Relaxed crystal structures

Ru2Ir (I4/mmm), relaxed in r2SCAN:
{"group": "I4/mmm", "cell": {"a": 2.688, "c": 11.414}, "sites": [["Ir", "2a", 0, 0, 0], ["Ru", "4e", 0, 0, 0.3314]]}
